Relaxed surfaces of TiGeSi (Cmcm)

Miller indices refer to the conventional cell with roughly a = 3.6 Å, b = 14.1 Å, c = 3.6 Å. A slab's termination, or an adsorbate's site, needn't be the most stable one. Unless it was free, the lattice is the bulk crystal's, which may come from another functional.

A (010) slab with O added as an adsorbate (Ge8OSi8Ti8), relaxed in RPBE with the first 16 atoms held:
25
Lattice="3.6242 3.6586 0 -3.6242 3.6586 0 0 0 27.0765" pbc="T T F"
Ge 0 0.915 6.143
Ge 0 4.573 6.143
Ti -1.812 2.744 6.756
Ti 1.812 2.744 6.756
Si 0 2.744 8.735
Si -1.812 4.573 8.737
Si 1.812 4.573 8.737
Si 0 6.403 8.735
Ti 0 0.915 10.759
Ti 0 4.573 10.759
Ge -1.812 2.744 11.365
Ge 1.812 2.744 11.365
Ge -1.812 4.573 13.212
Ge 1.812 4.573 13.212
Ti 0 2.744 13.817
Ti 0 6.403 13.817
Si -1.847 2.744 15.763
Si -0.008 0.923 15.853
Si 1.815 2.744 15.884
Si -0.008 4.564 15.853
Ti -1.857 4.219 17.874
Ti 1.768 4.928 17.874
Ge -0.455 6.403 18.34
Ge 0.513 2.744 18.578
O -1.385 2.744 19.132

A (010) slab with O added as an adsorbate (Ge8OSi8Ti8), relaxed in RPBE with the first 16 atoms held:
25
Lattice="3.6242 3.6586 0 -3.6242 3.6586 0 0 0 27.0765" pbc="T T F"
Ge 0 0.915 6.143
Ge 0 4.573 6.143
Ti -1.812 2.744 6.756
Ti 1.812 2.744 6.756
Si 0 2.744 8.735
Si -1.812 4.573 8.737
Si 1.812 4.573 8.737
Si 0 6.403 8.735
Ti 0 0.915 10.759
Ti 0 4.573 10.759
Ge -1.812 2.744 11.365
Ge 1.812 2.744 11.365
Ge -1.812 4.573 13.212
Ge 1.812 4.573 13.212
Ti 0 2.744 13.817
Ti 0 6.403 13.817
Si 0 0.914 15.841
Si -1.812 2.742 15.762
Si 0 4.572 15.841
Si 1.812 2.743 15.879
Ti -1.812 4.176 17.898
Ti 1.812 4.966 17.9
Ge 0.517 2.741 18.396
Ge -0.517 6.4 18.396
O -1.812 2.741 19.194
